Relaxed structures: amorphous In19Se54S27

A learned potential made each cell by melting and quenching, and DFT then relaxed it at 0 K.

A cell of the glass, with its volume free (In18S26Se52), relaxed in r2SCAN+rVV10:
96
Lattice="13.9122 0 0 0 13.9122 0 0 0 13.9122" pbc="T T T"
Se 2.349 0.516 0.25
Se 9.5 4.3 0.25
Se 2.83 5.436 0.435
S 10.758 12.287 0.407
Se 6.675 13.368 0.443
Se 12.798 1.348 0.52
In 4.175 12.566 0.495
In 10.23 0.824 0.79
S 10.778 7.825 0.876
Se 0.336 9.464 0.865
Se 6.124 3.255 1.214
In 11.673 5.431 1.264
Se 4.241 8.812 1.53
Se 13.528 3.275 1.595
S 1.061 7.743 2.067
S 2.633 4.254 2.256
Se 11.301 11.326 2.315
Se 13.655 11.202 2.353
Se 3.826 11.009 2.545
In 6.504 1.002 2.609
S 7.726 6.812 2.588
In 8.499 4.009 2.688
Se 9.108 1.341 3.031
Se 7.85 10.803 2.996
Se 13.421 6.701 3.143
In 6.249 8.704 3.174
In 10.084 7.453 3.272
Se 4.238 4.819 3.68
S 10.692 5.03 3.719
Se 2.901 13.673 3.673
Se 0.137 2.284 3.772
Se 12.325 0.858 4.13
Se 4.526 1.319 4.335
Se 6.658 12.366 4.327
Se 11.166 9.206 4.749
Se 7.096 3.634 4.943
Se 2.989 6.191 5.163
Se 2.529 12.096 5.43
S 8.563 12.916 5.451
S 1.231 4.948 5.65
Se 5.274 8.811 5.564
In 9.061 10.349 5.611
Se 11.485 1.705 6.288
In 8.983 2.888 6.468
Se 0.775 13.076 6.624
Se 1.848 8.929 6.689
S 12.661 7.584 7.027
Se 7.093 9.196 6.966
S 2.736 2.153 7.287
Se 11.214 13.562 7.349
S 13.695 9.24 7.459
Se 5.74 13.688 7.542
Se 1.477 3.995 7.618
Se 5.096 4.085 7.876
S 12.172 4.618 7.881
Se 9.887 5.028 7.912
S 10.111 10.909 7.983
Se 6.785 5.681 8.132
In 8.422 13.05 8.113
Se 1.781 0.474 8.312
Se 4.528 11.901 8.411
S 3.191 8.657 8.489
S 8.482 1.678 8.629
S 13.002 6.255 8.678
Se 9.741 8.951 8.985
In 6.008 2.056 9.238
S 2.796 6.905 9.348
Se 5.797 8.777 10.318
In 9.364 4.115 10.397
S 12.693 8.981 10.616
Se 7.971 12.357 10.703
In 6.759 6.332 10.768
In 5.36 12.433 10.794
In 8.187 9.747 10.911
Se 12.167 12.459 10.955
S 6.991 3.697 11.12
Se 2.415 3.997 11.102
Se 0.939 9.48 11.119
Se 9.4 6.667 11.206
S 4.941 0.97 11.281
S 10.814 2.475 11.546
Se 0.316 2.949 11.466
Se 1.891 7.446 11.458
S 12.895 4.766 11.576
Se 1.733 0.055 11.966
Se 11.678 10.351 11.968
Se 9.305 0.988 12.201
Se 3.883 10.977 12.378
Se 13.649 12.895 12.745
S 3.612 3.87 12.923
In 6.746 1.879 12.976
In 5.605 8.954 13.033
S 13.322 5.888 13.136
S 6.079 6.443 13.237
S 8.024 9.593 13.419
In 8.56 6.963 13.844

A cell of the glass, with its volume free (In20S28Se56), relaxed in r2SCAN+rVV10:
104
Lattice="14.3803 0 0 0 14.3803 0 0 0 14.3803" pbc="T T T"
S 12.516 0.353 0.123
Se 11.353 4.114 0.083
Se 9.572 7.873 0.15
Se 5.318 7.51 0.324
In 0.592 13.45 0.558
Se 3.059 12.464 0.716
S 1.565 1.456 0.837
In 13.663 2.766 0.791
Se 6.771 13.953 1.14
S 0.688 4.936 1.235
Se 13.614 6.556 1.153
In 4.163 0.282 1.566
S 10.786 12.105 1.807
S 4.687 2.739 1.887
S 10.739 8.425 1.934
In 7.232 2.337 2.029
S 9.685 1.314 2.158
Se 4.014 9.882 2.169
In 13.014 11.017 2.342
S 4.868 7.766 2.445
Se 8.347 4.846 2.621
In 10.786 3.651 2.676
In 11.939 14.378 2.74
Se 0.942 8.421 2.781
S 7.697 13.129 3.023
S 12.941 2.336 3.187
Se 14.294 13.158 3.182
Se 9.412 9.634 3.255
S 2.513 9.937 3.686
S 13.564 9.132 3.867
Se 11.949 5.855 3.956
Se 6.224 11.872 4.004
S 3.544 14.357 4.132
Se 2.431 5.225 4.271
In 4.534 2.421 4.459
Se 1.762 3.06 4.514
S 7.035 1.802 4.566
S 4.505 5.137 4.891
In 8.082 3.997 5.05
Se 8.884 8.214 5.029
Se 10.705 13.711 5.157
Se 4.976 13.227 5.438
S 10.469 3.032 5.519
Se 11.916 11.787 5.55
Se 5.585 8.807 5.668
Se 11.579 4.845 5.968
S 0.673 5.984 6.285
S 10.587 8.619 6.446
Se 3.547 8.88 6.736
Se 1.074 0.551 6.804
S 14.342 4.272 6.875
Se 7.485 5.571 6.924
S 4.572 1.908 7.027
Se 13.211 1.132 7.076
Se 10.491 10.669 7.135
S 6.928 9.771 7.248
In 2.289 2.908 7.552
Se 0.105 11.212 7.577
S 8.153 1.031 7.832
In 5.721 3.994 7.862
Se 3.439 5.262 8.395
S 9.969 1.174 8.733
Se 0.131 8.994 8.738
Se 4.394 8.099 8.848
Se 6.911 13.881 8.813
Se 5.626 10.157 8.934
S 13.68 12.452 9.098
Se 10.938 4.676 9.269
Se 13.177 1.409 9.398
Se 3.52 12.844 9.511
In 1.215 14.125 9.587
In 4.857 0.832 9.936
In 13.415 4.031 9.861
S 2.47 2.012 10.008
Se 9.859 2.828 10.242
Se 0.616 5.994 10.17
Se 6.257 3.116 10.282
Se 7.59 6.51 10.292
In 4.283 4.723 10.869
Se 14.27 9.593 10.915
Se 5.637 7.042 11.445
Se 2.246 10.003 11.473
Se 10.851 13.075 11.452
Se 7.159 11.859 11.998
Se 9.283 0.269 12.149
Se 8.915 5.635 12.103
S 1.038 13.77 12.216
In 3.406 12.711 12.283
Se 14.006 2.868 12.368
Se 5.203 10.696 12.516
Se 4.689 0.609 12.706
In 2.162 1.71 12.695
In 0.802 5.21 12.659
Se 9.882 9.736 13.12
Se 3.209 4.221 13.155
S 13.812 7.191 13.436
Se 7.285 4.885 13.565
S 2.448 9.5 13.596
Se 7.53 2.547 13.664
Se 3.107 7.386 13.798
In 11.621 12.338 13.828
Se 8.385 11.417 13.935
In 10.276 1.752 14.101
Se 13.854 11.017 14.196

A cell of the glass, with its volume free (In18S26Se52), relaxed in r2SCAN+rVV10:
96
Lattice="13.8481 0 0 0 13.8481 0 0 0 13.8481" pbc="T T T"
S 1.46 2.939 0.039
S 11.827 6.03 0.043
S 9.033 1.419 0.233
In 8.387 4.132 0.23
Se 3.111 0.036 0.591
Se 11.885 3.892 0.602
Se 1.229 6.442 0.656
Se 7.298 0.161 0.888
Se 9.154 10.559 0.894
Se 0.891 10.431 1.181
Se 11.475 10.569 1.25
S 4.766 4.57 1.469
Se 4.904 8.384 1.505
S 11.543 12.868 1.478
Se 0.114 3.448 1.693
In 3.708 2.304 1.791
Se 11.72 7.328 1.824
In 9.115 7.434 1.963
S 5.075 11.746 1.997
S 6.337 1.512 2.345
In 3.229 6.446 2.273
Se 13.501 13.315 2.297
S 3.273 12.648 2.376
S 8.726 4.893 2.633
Se 0.918 8.976 3.033
In 6.339 4.83 3.429
S 2.544 2.22 3.995
Se 5.772 11.137 4.034
Se 8.092 8.554 4.101
Se 9.124 10.667 4.085
Se 2.83 9.735 4.251
Se 9.864 2.452 4.463
Se 12.54 4.131 4.589
S 5.5 6.848 4.646
Se 0.32 5.846 4.749
S 11.225 10.344 4.726
Se 13.469 13.367 4.687
In 6.728 0.787 4.786
Se 3.387 6.076 4.824
In 0.191 2.029 5.039
S 6.136 3.172 5.252
Se 9.219 0.398 5.399
Se 5.05 12.821 5.534
In 3.638 3.314 6.021
Se 10.698 6.875 6.018
Se 1.714 10.673 6.142
In 9.544 4.421 6.168
Se 11.311 11.456 6.619
Se 0.646 6.596 6.984
S 1.18 2.98 7.18
S 7.508 5.431 7.254
Se 6.793 9.602 7.254
Se 4.392 1.123 7.427
In 8.628 7.728 7.435
Se 4.318 5.041 7.945
Se 3.154 10.3 7.963
Se 0.158 13.307 8.046
Se 12.438 1.278 8.057
In 12.142 6.18 8.179
Se 10.499 10.072 8.326
Se 10.456 0.236 8.485
S 10.708 4.016 8.464
S 3.492 8.222 8.598
In 2.118 1.044 8.731
Se 12.577 8.986 8.922
In 1.88 5.001 8.991
S 7.544 2.282 9.167
Se 7.41 12.59 9.201
S 6.717 10.384 9.289
In 5.017 2.897 9.392
In 8.249 4.747 9.635
S 2.06 7.519 9.877
Se 9.281 7.25 9.985
S 3.427 13.037 10.231
S 2.544 2.886 10.454
Se 13.381 5.494 10.484
In 11.911 3.416 10.701
S 0.787 11.71 10.862
Se 10.493 0 10.995
Se 5.885 4.866 11.211
Se 12.506 8.828 11.24
Se 4.733 0.547 11.295
Se 6.785 13.066 11.427
In 8.357 1.718 11.514
Se 12.422 1.081 11.684
S 9.667 3.984 11.796
In 7.864 8.532 11.77
Se 12.795 11.137 11.784
Se 5.264 9.191 11.852
Se 2.494 11.16 12.308
Se 9.08 10.76 12.372
Se 6.282 3.137 12.753
Se 2.067 4.983 12.944
S 1.656 9.345 13.214
S 4.402 7.827 13.284
Se 7.778 6.774 13.708

A cell of the glass, with its volume free (In18S26Se52), relaxed in r2SCAN+rVV10:
96
Lattice="13.8609 0 0 0 13.8609 0 0 0 13.8609" pbc="T T T"
S 13.633 0.777 0.119
Se 5.192 4.545 0.105
In 1.916 2.223 0.351
Se 11.024 3.622 0.476
In 12.98 5.347 0.476
Se 5.516 12.176 0.455
Se 6.706 0.32 0.592
Se 2.062 6.417 0.974
Se 0.204 11.789 1.225
Se 6.809 8.325 1.509
S 10.563 13.534 1.484
Se 3.362 4.369 1.565
Se 8.972 7.37 1.817
S 2.995 0.58 2.066
In 12.159 1.811 2.095
Se 8.515 13.336 2.125
S 10.07 9.216 2.206
Se 13.282 9.984 2.366
Se 5.376 6.818 2.577
In 5.177 1.521 2.815
S 0.548 3.091 2.83
S 1.26 7.216 2.78
Se 7.158 3.282 2.874
Se 13.03 6.421 3.04
Se 13.062 13.595 3.7
S 4.414 10.767 3.905
In 1.485 1.03 4.122
Se 10.894 2.669 4.302
Se 9.984 9.931 4.31
Se 6.468 10.113 4.286
In 8.41 1.43 4.417
S 6.209 13.805 4.445
Se 13.544 10.707 4.602
S 3.928 2.798 4.905
In 13.692 4.4 4.896
Se 5.845 6.755 4.869
In 6.031 4.199 5.183
Se 3.46 9.353 5.332
Se 11.908 9.229 5.471
S 1.987 5.626 5.583
S 9.531 13.293 5.592
S 2.483 13.177 5.691
In 11.851 0.649 5.93
In 4.528 0.646 6.24
S 0.301 2.255 6.35
Se 9.309 4.406 6.56
Se 6.607 10.662 6.604
S 7.655 2.827 6.7
Se 8.501 6.63 6.686
S 12.283 5.361 6.808
In 2.801 3.929 7.318
Se 4.279 10.363 7.26
Se 13.03 12.555 7.42
In 0.584 6.543 7.484
Se 0.675 9.117 7.619
In 8.841 0.136 7.909
S 5.09 4.952 7.899
In 1.419 0.095 7.988
Se 6.176 13.279 8.042
S 10.896 1.667 8.104
Se 4.497 7.1 8.107
S 3.409 1.718 8.317
Se 9.707 7.76 8.36
In 12.979 3.428 8.516
S 12.775 9.178 9.023
Se 9.917 11.71 9.125
S 1.259 4.836 9.166
Se 2.673 12.136 9.512
In 12.104 13.662 9.672
Se 5.83 1.033 9.795
S 8.291 8.472 9.907
S 0.114 1.52 9.951
S 7.999 4.485 9.967
S 12.911 7.557 10.203
Se 3.509 7.137 10.253
Se 8.026 11.842 10.501
Se 8.003 0.711 10.582
Se 11.414 4.413 10.593
S 9.453 3.321 10.719
Se 13.451 11.668 11.158
Se 1.65 12.739 11.523
Se 7.239 5.661 11.686
Se 10.732 0.493 11.847
Se 8.792 7.441 11.768
S 0.318 7.887 11.834
Se 4.339 3.728 11.916
Se 4.901 8.096 11.916
Se 5.039 11.962 11.948
In 12.506 2.456 12.27
Se 3.705 10.08 12.375
Se 3.793 1.537 12.471
Se 0.711 4.101 12.659
Se 10.608 10.231 12.716
Se 8.497 11.124 12.766
In 12.007 12.454 13.294
Se 12.826 7.89 13.566

A cell of the glass, with its volume free (In20S28Se56), relaxed in r2SCAN+rVV10:
104
Lattice="14.4949 0 0 0 14.4949 0 0 0 14.4949" pbc="T T T"
Se 7.169 9.006 0.004
S 12.996 7.954 0.153
In 9.066 13.964 0.184
Se 0.262 9.223 0.348
Se 3.172 0.089 0.739
Se 11.289 4.257 0.993
In 8.982 2.952 1.128
Se 4.071 10.828 1.071
Se 6.585 3.939 1.18
Se 4.43 6.712 1.191
S 8.8 11.886 1.799
In 5.559 0.455 1.861
Se 1.068 4.832 2.069
Se 7.302 7.734 2.056
In 6.424 11.295 2.113
S 14.149 1.702 2.165
S 9.444 0.775 2.296
Se 0.074 12.232 2.291
S 1.459 2.718 2.445
Se 1.055 8.372 2.43
In 2.661 12.642 2.595
Se 5.836 2.707 3.046
In 3.684 8.884 2.962
In 12.548 3.476 3.164
S 6.341 9.062 3.52
S 5.939 13.235 3.673
S 9.81 6.032 3.825
Se 14.137 5.355 3.928
S 4.109 5.617 3.957
S 12.329 9.714 4.013
In 8.561 13.43 3.967
Se 8.886 4.01 4.056
In 14.332 14.178 4.132
In 0.349 10.381 4.271
S 2.35 14.463 4.405
S 3.03 10.921 4.505
Se 11.642 13.742 4.524
S 3.056 7.121 4.773
Se 6.148 5.847 4.932
Se 10.783 2.944 4.958
Se 8.876 11.056 5.29
Se 9.297 7.148 5.637
In 11.478 11.355 5.85
Se 13.832 1.799 5.942
In 12.737 8.089 5.878
Se 1.076 3.304 6.106
Se 8.23 0.405 6.245
S 0.688 8.642 6.188
S 14.471 12.306 6.18
In 2.539 12.671 6.33
Se 12.63 5.629 6.63
Se 5.847 4.368 6.676
In 10.798 0.495 6.754
Se 4.574 14.102 7.23
Se 10.225 5.556 7.323
Se 2.694 2.124 7.417
In 8.491 12.43 7.473
S 11.945 9.608 7.685
Se 5.783 12.148 7.721
In 14.44 10.368 7.933
Se 11.895 2.453 8.181
Se 4.579 5.74 8.197
Se 10.976 12.873 8.289
Se 2.605 10.851 8.393
S 9.85 6.583 9.086
Se 8.047 10.334 9.381
Se 0.483 14.469 9.422
Se 1.697 1.994 9.513
S 1.332 7.504 9.582
Se 7.321 1.309 9.725
S 8.797 2.986 9.783
Se 12.798 6.056 9.756
S 0.457 5.659 9.894
S 5.666 5.451 10.032
In 2.29 12.723 10.155
Se 10.765 2.202 10.258
Se 13.743 11.451 10.305
In 6.376 12.425 10.281
S 4.928 3.554 10.615
Se 8.527 14.068 10.604
Se 9.972 10.668 10.718
Se 4.403 14.241 10.837
S 1.257 8.529 11.35
Se 13.732 9.45 11.513
Se 4.038 10.054 11.793
S 12.057 5.813 11.977
S 10.003 8.99 12.119
Se 13.754 3.143 12.218
Se 14.187 14.118 12.372
Se 5.992 11.141 12.594
Se 2.344 11.531 12.569
Se 5.509 3.446 12.712
S 2.639 5.655 12.781
Se 0.858 1.54 12.922
S 9.461 1.832 13.344
Se 11.031 12.819 13.34
In 4.416 13.321 13.305
Se 13.592 6.099 13.467
In 11.869 2.26 13.801
Se 3.371 3.936 13.788
Se 3.263 7.564 13.954
Se 9.352 9.869 14.068
S 6.632 14.422 14.162
Se 12.68 14.155 14.395
